Relaxed point defects in LaAl3Te6 (I422)

Each is one defect in a periodic cell, named by the atoms that it adds and removes. Nearby atoms may have rearranged, and its site needn't be the most stable one. Unless it was free, the lattice is the bulk crystal's, which may come from another functional.

One Te vacancy (Al18La6Te35, charge +2), relaxed in r2SCAN:
59
Lattice="-8.1995 -8.1995 0 -4.0997 -4.0997 10.1033 -16.3989 8.1995 0" pbc="T T T"
Al -16.397 -4.074 0
Al -8.285 -4.118 0.015
Al -20.44 0.094 0.016
Al -12.237 -0.004 0.071
Te -21.858 -1.432 1.641
Te -14.952 -5.487 1.712
Te -6.839 -5.534 1.739
Te -9.733 -2.68 1.701
Te -17.823 -2.598 1.671
Te -5.429 -1.575 1.652
Te -13.703 -1.45 1.687
Te -10.821 1.464 1.746
Te -14.78 2.569 1.694
Te -10.931 -6.765 1.759
Te -19.153 1.667 1.756
La -12.338 -4.108 3.242
La -20.353 -4.006 3.199
Al -8.307 -4.098 3.349
Al -16.389 -4.022 3.319
Al -12.314 0.029 3.32
Al -4.165 -0.043 3.345
Al -20.511 0.053 3.308
La -4.393 -4.117 3.432
Al -15.864 3.441 3.8
Te -10.909 -9.684 5.025
Te -13.808 -6.787 5.037
Te -17.861 -5.475 4.999
Te -23.172 -2.666 4.976
Te -19.032 -1.347 5.012
Te -22.048 1.409 5.034
Te -13.739 1.537 5.024
Te -9.731 -5.526 5.062
Te -6.901 -2.661 5.099
Te -14.993 -2.594 5.076
Te -10.921 -1.375 5.073
Te -17.918 2.717 5.111
Al -12.344 -8.208 6.738
Al -16.42 -4.091 6.685
Al -20.523 0.055 6.691
Al -8.299 -4.129 6.812
Al -24.588 -4.019 6.81
Al -12.296 0.048 6.813
La -16.357 0.103 6.835
La -16.437 -8.196 6.896
La -8.322 -8.111 6.916
Te -21.928 -1.458 8.312
Te -13.813 -9.61 8.371
Te -10.918 -6.804 8.429
Te -19.037 -6.744 8.429
Te -6.809 -5.581 8.405
Te -23.145 -5.483 8.398
Te -15.022 -5.5 8.364
Te -25.997 -2.567 8.428
Te -9.673 -2.638 8.439
Te -13.793 -1.345 8.386
Te -19.002 1.392 8.39
Te -17.724 -2.552 8.452
Al -19.699 -0.841 9.443
Al -8.199 -4.084 10.099

One Te vacancy (Al18La6Te35), relaxed in r2SCAN:
59
Lattice="-8.1995 -8.1995 0 -4.0997 -4.0997 10.1033 -16.3989 8.1995 0" pbc="T T T"
Al -8.205 -4.13 0.003
Al -12.266 0.016 0.004
Al -8.219 4.085 0.021
Al -16.374 4.202 0.268
Te -5.341 -1.602 1.647
Te -10.895 -6.736 1.74
Te -14.93 -5.505 1.727
Te -6.75 -5.532 1.735
Te -17.888 -2.692 1.706
Te -9.668 -2.697 1.689
Te -13.672 -1.488 1.67
Te -21.869 -1.445 1.658
Te -19.145 1.522 1.734
Te -14.786 2.593 1.705
Te -10.857 1.427 1.759
Al -16.51 4.19 2.97
La -12.308 -4.088 3.249
La -12.343 4.072 3.238
Al -16.403 -4.075 3.344
Al -8.225 -4.101 3.339
Al -4.113 -0.034 3.326
La -4.204 -4.183 3.449
Al -20.51 -0.004 3.362
Al -12.323 -0.016 3.352
Te -23.292 -2.645 4.89
Te -17.86 2.715 4.892
Te -10.85 -9.668 4.993
Te -13.742 -6.788 5.034
Te -17.845 -5.52 5.027
Te -9.655 -5.529 5.04
Te -6.817 -2.662 5.083
Te -14.985 -2.649 5.079
Te -19.108 -1.415 5.11
Te -10.872 -1.441 5.068
Te -21.966 1.412 5.088
Te -13.749 1.425 5.069
Al -16.44 4.121 6.646
Al -12.275 -8.216 6.727
Al -16.417 -4.104 6.76
Al -8.234 -4.12 6.786
Al -12.301 0.007 6.776
La -16.421 -8.185 6.875
La -24.582 -0.013 6.897
Al -20.487 0.045 6.857
La -16.419 0.024 6.882
Te -23.187 -5.498 8.313
Te -13.761 -9.603 8.355
Te -19.036 -6.813 8.441
Te -10.822 -6.842 8.413
Te -14.994 -5.573 8.384
Te -6.761 -5.558 8.39
Te -26.001 -2.628 8.353
Te -17.795 -2.63 8.404
Te -9.614 -2.644 8.428
Te -13.783 -1.393 8.391
Te -21.959 -1.271 8.541
Te -19.04 1.457 8.497
Al -24.578 -4.064 10.061
Al -8.149 -4.093 10.091

One Te vacancy (Al18La6Te35, charge +1, atomic moments summing to 0.4 μB), relaxed in r2SCAN:
59
Lattice="-8.1995 -8.1995 0 -4.0997 -4.0997 10.1033 -16.3989 8.1995 0" pbc="T T T"
Al -16.405 -4.101 0.013
Al -8.226 -4.134 0.027
Al -4.066 -0.02 0.003
Al -12.259 -0.013 0.097
Te -21.864 -1.417 1.633
Te -14.953 -5.496 1.743
Te -17.883 -2.663 1.674
Te -9.698 -2.699 1.705
Te -5.388 -1.598 1.662
Te -13.709 -1.444 1.732
Te -19.114 1.618 1.729
Te -10.913 -6.76 1.758
Te -6.766 -5.523 1.751
Te -10.918 1.513 1.771
Te -15.054 2.745 1.883
La -12.317 -4.112 3.254
La -20.524 -4.017 3.256
Al -16.421 -4.039 3.335
Al -20.492 0.048 3.302
Al -4.149 -0.041 3.341
Al -16.743 4.241 3.279
Al -8.243 -4.1 3.355
Al -12.314 0.023 3.388
La -4.204 -4.136 3.462
Te -23.347 -2.585 4.941
Te -10.885 -9.662 5.03
Te -17.882 -5.478 5.029
Te -19.038 -1.38 5.001
Te -21.998 1.423 5.034
Te -13.785 -6.795 5.053
Te -9.683 -5.534 5.055
Te -6.839 -2.676 5.111
Te -15.008 -2.622 5.095
Te -10.867 -1.419 5.075
Te -13.709 1.504 5.095
Te -17.917 2.686 5.091
Al -16.453 -4.096 6.723
Al -24.632 -4.045 6.739
Al -20.492 0.044 6.691
Al -12.32 -8.212 6.761
Al -8.246 -4.147 6.812
Al -12.264 0.046 6.788
La -16.322 0.109 6.81
La -16.423 -8.221 6.903
La -8.256 -8.181 6.877
Te -21.885 -1.503 8.272
Te -13.787 -9.616 8.391
Te -10.869 -6.826 8.432
Te -6.777 -5.613 8.411
Te -23.144 -5.467 8.355
Te -15.031 -5.51 8.389
Te -9.63 -2.665 8.447
Te -26.002 -2.591 8.422
Te -13.758 -1.369 8.371
Te -18.979 1.358 8.401
Te -19.001 -6.789 8.463
Te -17.713 -2.537 8.506
Al -19.694 -0.861 9.516
Al -24.536 -4.018 10.091

One Te vacancy (Al18La6Te35, charge -2), relaxed in r2SCAN:
59
Lattice="-8.1995 -8.1995 0 -4.0997 -4.0997 10.1033 -16.3989 8.1995 0" pbc="T T T"
Al -8.137 -4.13 0.019
Al -8.215 4.037 0.018
Al -16.727 4.441 0.191
Te -5.265 -1.608 1.643
Te -21.892 -1.373 1.635
Te -14.912 -5.532 1.739
Te -6.656 -5.486 1.74
Te -17.902 -2.759 1.696
Te -9.639 -2.715 1.699
Te -13.687 -1.516 1.681
Te -19.007 1.449 1.703
Te -10.969 1.47 1.737
Te -10.84 -6.732 1.759
Te -15.049 2.861 1.796
Al -16.962 4.406 3.005
La -12.536 4.124 3.203
Al -16.417 -4.118 3.35
La -12.282 -4.106 3.268
Al -8.142 -4.083 3.345
Al -4.049 -0.058 3.334
Al -20.471 0.015 3.33
Al -12.357 -0.012 3.354
La -20.245 4.02 3.427
Te -23.407 -2.584 4.896
Te -10.774 -9.66 5.016
Te -13.682 -6.798 5.035
Te -17.832 -5.582 5.032
Te -9.594 -5.502 5.037
Te -15.001 -2.697 5.086
Te -6.754 -2.64 5.094
Te -19.133 -1.484 5.059
Te -10.884 -1.445 5.055
Te -13.776 1.421 5.056
Te -21.875 1.467 5.06
Te -17.781 2.485 5.058
Al -16.435 4.078 6.642
Al -12.205 -8.216 6.748
Al -16.455 -4.13 6.775
Al -8.121 -4.141 6.797
La -24.506 -0.076 6.825
Al -20.458 0.023 6.819
Al -12.324 0.009 6.764
La -16.377 -8.216 6.863
La -16.49 0.051 6.897
Te -23.147 -5.503 8.323
Te -13.717 -9.589 8.372
Te -19.009 -6.871 8.441
Te -10.778 -6.825 8.434
Te -15.002 -5.588 8.394
Te -6.667 -5.596 8.42
Te -25.997 -2.654 8.359
Te -17.855 -2.671 8.416
Te -9.531 -2.668 8.432
Te -13.776 -1.419 8.381
Te -22.012 -1.337 8.361
Te -18.967 1.326 8.487
Al -24.537 -4.052 10.05
Al -16.416 -4.103 10.097
Al -8.061 -4.119 10.096

One Te vacancy (Al18La6Te35, charge -1, atomic moments summing to 0.4 μB), relaxed in r2SCAN:
59
Lattice="-8.1995 -8.1995 0 -4.0997 -4.0997 10.1033 -16.3989 8.1995 0" pbc="T T T"
Al -8.171 -4.144 0.01
Al -12.293 0.013 0.003
Al -8.22 4.07 0.022
Al -16.481 4.274 0.203
Te -5.304 -1.616 1.638
Te -21.88 -1.411 1.637
Te -10.879 -6.741 1.747
Te -14.929 -5.516 1.735
Te -6.697 -5.508 1.743
Te -17.895 -2.716 1.706
Te -9.658 -2.717 1.688
Te -13.685 -1.489 1.68
Te -19.06 1.473 1.729
Te -10.922 1.464 1.751
Te -14.954 2.737 1.79
Al -16.861 4.337 2.98
La -12.446 4.111 3.228
La -12.299 -4.097 3.254
Al -8.187 -4.096 3.34
Al -4.087 -0.059 3.326
Al -20.492 0 3.343
Al -16.411 -4.089 3.351
Al -12.342 -0.005 3.357
La -20.357 4.023 3.437
Te -23.386 -2.606 4.885
Te -10.806 -9.662 5.007
Te -13.721 -6.805 5.031
Te -17.843 -5.54 5.034
Te -9.638 -5.515 5.037
Te -17.816 2.568 5.028
Te -14.99 -2.67 5.088
Te -6.786 -2.649 5.075
Te -19.124 -1.452 5.089
Te -10.878 -1.436 5.062
Te -21.921 1.444 5.06
Te -13.762 1.431 5.07
Al -12.246 -8.225 6.738
Al -16.434 4.107 6.658
Al -16.44 -4.107 6.774
Al -8.193 -4.115 6.778
Al -20.481 0.043 6.826
Al -12.31 0.015 6.775
La -16.4 -8.202 6.871
La -24.542 -0.058 6.86
La -16.454 0.054 6.884
Te -23.158 -5.494 8.323
Te -13.744 -9.607 8.361
Te -19.025 -6.834 8.446
Te -10.805 -6.843 8.421
Te -15.001 -5.575 8.391
Te -6.734 -5.568 8.382
Te -9.588 -2.653 8.428
Te -25.999 -2.636 8.371
Te -17.821 -2.633 8.421
Te -13.784 -1.394 8.389
Te -21.979 -1.303 8.451
Te -19.006 1.409 8.474
Al -24.549 -4.054 10.059
Al -8.12 -4.11 10.088

One Te vacancy (Al18La6Te35, charge +2), relaxed in HSE06:
59
Lattice="-8.1995 -8.1995 0 -4.0997 -4.0997 10.1033 -16.3989 8.1995 0" pbc="T T T"
Al -16.396 -4.077 0.002
Al -8.283 -4.126 0.015
Al -20.435 0.097 0.011
Al -12.234 -0.002 0.077
Te -21.841 -1.428 1.643
Te -14.95 -5.476 1.725
Te -6.835 -5.532 1.746
Te -9.734 -2.696 1.709
Te -17.823 -2.604 1.672
Te -5.427 -1.574 1.653
Te -13.699 -1.454 1.692
Te -14.753 2.544 1.697
Te -10.939 -6.754 1.771
Te -10.831 1.478 1.759
Te -19.163 1.663 1.768
La -12.339 -4.107 3.238
La -20.355 -4.006 3.202
Al -16.389 -4.014 3.326
Al -12.319 0.033 3.323
Al -4.169 -0.042 3.347
Al -20.515 0.056 3.315
Al -8.297 -4.097 3.356
La -4.402 -4.121 3.435
Al -15.859 3.434 3.798
Te -10.92 -9.68 5.031
Te -13.809 -6.788 5.037
Te -17.868 -5.473 4.989
Te -23.165 -2.676 4.971
Te -19.031 -1.344 5.007
Te -22.05 1.412 5.037
Te -13.744 1.534 5.025
Te -9.73 -5.532 5.053
Te -6.893 -2.66 5.11
Te -15.001 -2.586 5.087
Te -10.924 -1.365 5.07
Te -17.913 2.706 5.115
Al -12.345 -8.203 6.735
Al -16.437 -4.087 6.681
Al -20.522 0.054 6.682
Al -8.306 -4.125 6.802
Al -24.589 -4.016 6.801
La -16.358 0.098 6.833
Al -12.299 0.054 6.808
La -16.439 -8.193 6.898
La -8.325 -8.109 6.921
Te -21.919 -1.468 8.293
Te -13.817 -9.603 8.357
Te -19.029 -6.756 8.428
Te -10.914 -6.81 8.43
Te -6.824 -5.575 8.385
Te -23.158 -5.489 8.385
Te -15.038 -5.49 8.354
Te -25.989 -2.564 8.422
Te -9.654 -2.632 8.439
Te -13.799 -1.336 8.378
Te -18.992 1.382 8.373
Te -17.709 -2.543 8.464
Al -19.699 -0.841 9.45
Al -8.191 -4.083 10.102

One Te vacancy (Al18La6Te35, charge +1, atomic moments summing to 0.4 μB), relaxed in HSE06:
59
Lattice="-8.1995 -8.1995 0 -4.0997 -4.0997 10.1033 -16.3989 8.1995 0" pbc="T T T"
Al -8.226 -4.137 0.026
Al -4.054 -0.019 0.005
Al -8.213 4.09 0.019
Al -12.257 -0.012 0.11
Te -21.851 -1.415 1.631
Te -17.886 -2.669 1.681
Te -9.699 -2.71 1.709
Te -5.378 -1.598 1.667
Te -13.71 -1.459 1.739
Te -19.118 1.613 1.745
Te -10.921 -6.75 1.771
Te -14.95 -5.484 1.757
Te -6.766 -5.511 1.764
Te -10.92 1.522 1.791
Te -15.058 2.747 1.89
La -12.309 -4.113 3.257
La -20.519 -4.017 3.252
Al -16.424 -4.035 3.342
Al -4.151 -0.038 3.347
Al -20.501 0.052 3.309
Al -16.745 4.23 3.299
Al -8.241 -4.093 3.365
Al -12.319 0.019 3.389
La -4.203 -4.143 3.47
Te -23.327 -2.595 4.935
Te -10.896 -9.659 5.04
Te -17.887 -5.49 5.015
Te -19.042 -1.371 4.998
Te -21.995 1.438 5.034
Te -13.784 -6.791 5.051
Te -9.676 -5.545 5.051
Te -6.822 -2.678 5.118
Te -15.011 -2.619 5.099
Te -10.873 -1.41 5.076
Te -13.71 1.498 5.088
Te -17.928 2.663 5.099
Al -16.467 -4.096 6.712
Al -24.642 -4.036 6.724
Al -20.5 0.043 6.683
Al -12.321 -8.201 6.759
Al -8.254 -4.134 6.799
Al -12.271 0.046 6.787
La -16.319 0.101 6.807
La -16.42 -8.222 6.903
La -8.248 -8.191 6.873
Te -23.161 -5.459 8.335
Te -21.873 -1.52 8.264
Te -13.788 -9.61 8.377
Te -10.861 -6.826 8.433
Te -6.791 -5.601 8.378
Te -15.05 -5.491 8.381
Te -26.002 -2.59 8.414
Te -13.769 -1.367 8.365
Te -18.957 1.351 8.362
Te -19 -6.808 8.468
Te -9.614 -2.661 8.452
Te -17.692 -2.533 8.513
Al -19.684 -0.855 9.511
Al -24.535 -4.009 10.086

One Te vacancy (Al18La6Te35), relaxed in HSE06:
59
Lattice="-8.1995 -8.1995 0 -4.0997 -4.0997 10.1033 -16.3989 8.1995 0" pbc="T T T"
Al -12.258 0.018 0.006
Al -8.222 4.081 0.019
Al -16.347 4.193 0.261
Te -5.331 -1.603 1.648
Te -21.866 -1.446 1.649
Te -14.933 -5.493 1.734
Te -6.752 -5.525 1.741
Te -17.891 -2.706 1.709
Te -9.668 -2.714 1.689
Te -13.674 -1.486 1.666
Te -19.144 1.529 1.742
Te -14.776 2.576 1.715
Te -10.903 -6.73 1.751
Te -10.868 1.442 1.765
Al -16.499 4.188 2.96
La -12.307 -4.089 3.242
La -12.345 4.074 3.228
Al -8.222 -4.098 3.346
Al -12.327 -0.015 3.349
Al -4.114 -0.035 3.329
Al -16.404 -4.07 3.352
Al -20.514 -0.003 3.36
La -4.214 -4.185 3.454
Te -23.297 -2.653 4.871
Te -17.865 2.736 4.881
Te -10.863 -9.669 5.003
Te -13.742 -6.792 5.034
Te -17.843 -5.525 5.027
Te -9.652 -5.537 5.04
Te -14.974 -2.656 5.083
Te -6.807 -2.663 5.087
Te -19.11 -1.388 5.121
Te -10.885 -1.433 5.07
Te -21.951 1.42 5.09
Te -13.75 1.421 5.063
Al -16.448 4.138 6.639
Al -12.277 -8.211 6.729
Al -16.425 -4.093 6.759
Al -8.242 -4.108 6.777
Al -12.306 0.014 6.778
La -16.418 -8.196 6.883
La -24.571 -0.027 6.897
La -16.412 0.008 6.897
Al -20.495 0.053 6.87
Te -13.759 -9.613 8.342
Te -23.212 -5.503 8.291
Te -19.023 -6.825 8.445
Te -10.811 -6.848 8.412
Te -15.004 -5.571 8.369
Te -6.774 -5.554 8.363
Te -26.011 -2.633 8.357
Te -17.789 -2.624 8.42
Te -9.608 -2.643 8.436
Te -13.785 -1.397 8.384
Te -19.027 1.473 8.487
Te -21.962 -1.271 8.557
Al -12.305 -8.239 10.102
Al -24.572 -4.06 10.057
Al -8.139 -4.093 10.091

One Te vacancy (Al18La6Te35, charge -1, atomic moments summing to 0.4 μB), loosely relaxed in HSE06:
59
Lattice="-8.1995 -8.1995 0 -4.0997 -4.0997 10.1033 -16.3989 8.1995 0" pbc="T T T"
Al -8.167 -4.148 0.009
Al -12.289 0.016 0.004
Al -8.225 4.067 0.02
Al -16.469 4.269 0.188
Te -5.285 -1.618 1.647
Te -21.875 -1.415 1.634
Te -14.925 -5.495 1.739
Te -17.903 -2.735 1.712
Te -9.661 -2.731 1.689
Te -13.679 -1.496 1.677
Te -19.05 1.472 1.746
Te -10.889 -6.725 1.753
Te -6.688 -5.488 1.752
Te -10.937 1.477 1.76
Te -14.96 2.747 1.815
Al -16.877 4.327 2.99
La -12.444 4.112 3.232
La -12.294 -4.098 3.258
Al -8.179 -4.087 3.349
Al -4.085 -0.05 3.332
Al -20.496 0.001 3.347
Al -16.414 -4.088 3.359
Al -12.347 -0.006 3.356
La -20.371 4.016 3.45
Te -23.383 -2.604 4.872
Te -10.825 -9.666 5.021
Te -13.718 -6.802 5.033
Te -17.854 -5.539 5.032
Te -9.63 -5.518 5.036
Te -17.843 2.547 5.045
Te -14.983 -2.676 5.088
Te -6.767 -2.651 5.084
Te -19.128 -1.443 5.091
Te -10.892 -1.429 5.064
Te -13.759 1.428 5.067
Te -21.905 1.456 5.061
Al -16.441 4.111 6.639
Al -12.249 -8.215 6.74
Al -16.445 -4.107 6.767
Al -8.196 -4.103 6.77
La -24.536 -0.058 6.847
Al -20.485 0.046 6.825
Al -12.313 0.019 6.776
La -16.399 -8.21 6.865
La -16.447 0.038 6.886
Te -23.181 -5.495 8.305
Te -13.744 -9.607 8.352
Te -19.009 -6.847 8.448
Te -10.792 -6.848 8.42
Te -15.015 -5.576 8.382
Te -6.74 -5.56 8.358
Te -25.993 -2.641 8.364
Te -17.816 -2.639 8.418
Te -9.578 -2.649 8.434
Te -13.781 -1.404 8.38
Te -21.99 -1.306 8.442
Te -18.994 1.426 8.45
Al -24.542 -4.05 10.059
Al -8.109 -4.108 10.088

One Te vacancy (Al18La6Te35, charge -2), relaxed in HSE06:
59
Lattice="-8.1995 -8.1995 0 -4.0997 -4.0997 10.1033 -16.3989 8.1995 0" pbc="T T T"
Al -8.135 -4.134 0.014
Al -8.223 4.032 0.016
Al -16.739 4.46 0.175
Te -21.88 -1.378 1.621
Te -14.909 -5.516 1.742
Te -17.913 -2.781 1.701
Te -9.639 -2.729 1.699
Te -5.248 -1.61 1.655
Te -13.677 -1.528 1.68
Te -19 1.45 1.725
Te -10.977 1.477 1.744
Te -10.854 -6.72 1.769
Te -6.645 -5.456 1.751
Te -15.049 2.894 1.825
Al -16.988 4.403 3.011
La -12.536 4.124 3.203
La -12.277 -4.108 3.27
Al -4.048 -0.053 3.345
Al -20.477 0.015 3.331
Al -16.418 -4.119 3.356
Al -8.141 -4.075 3.355
Al -12.363 -0.009 3.354
La -20.237 4.017 3.449
Te -23.403 -2.599 4.885
Te -10.792 -9.665 5.036
Te -13.686 -6.795 5.036
Te -17.838 -5.584 5.031
Te -9.592 -5.509 5.037
Te -14.99 -2.707 5.084
Te -6.729 -2.646 5.094
Te -19.137 -1.47 5.059
Te -10.899 -1.437 5.057
Te -13.773 1.417 5.059
Te -21.856 1.484 5.06
Te -17.789 2.455 5.069
Al -16.445 4.074 6.628
Al -12.209 -8.206 6.748
Al -16.456 -4.133 6.767
Al -8.126 -4.129 6.786
La -24.491 -0.086 6.817
Al -20.46 0.029 6.819
Al -12.33 0.013 6.768
La -16.381 -8.222 6.861
La -16.489 0.047 6.9
Te -23.165 -5.505 8.307
Te -22.027 -1.344 8.34
Te -13.72 -9.59 8.356
Te -19.001 -6.883 8.445
Te -10.765 -6.834 8.429
Te -15.013 -5.589 8.389
Te -6.675 -5.584 8.397
Te -25.99 -2.653 8.351
Te -17.845 -2.676 8.41
Te -9.525 -2.666 8.435
Te -13.784 -1.423 8.374
Te -18.943 1.328 8.469
Al -24.525 -4.043 10.046
Al -16.413 -4.102 10.099
Al -8.055 -4.118 10.097
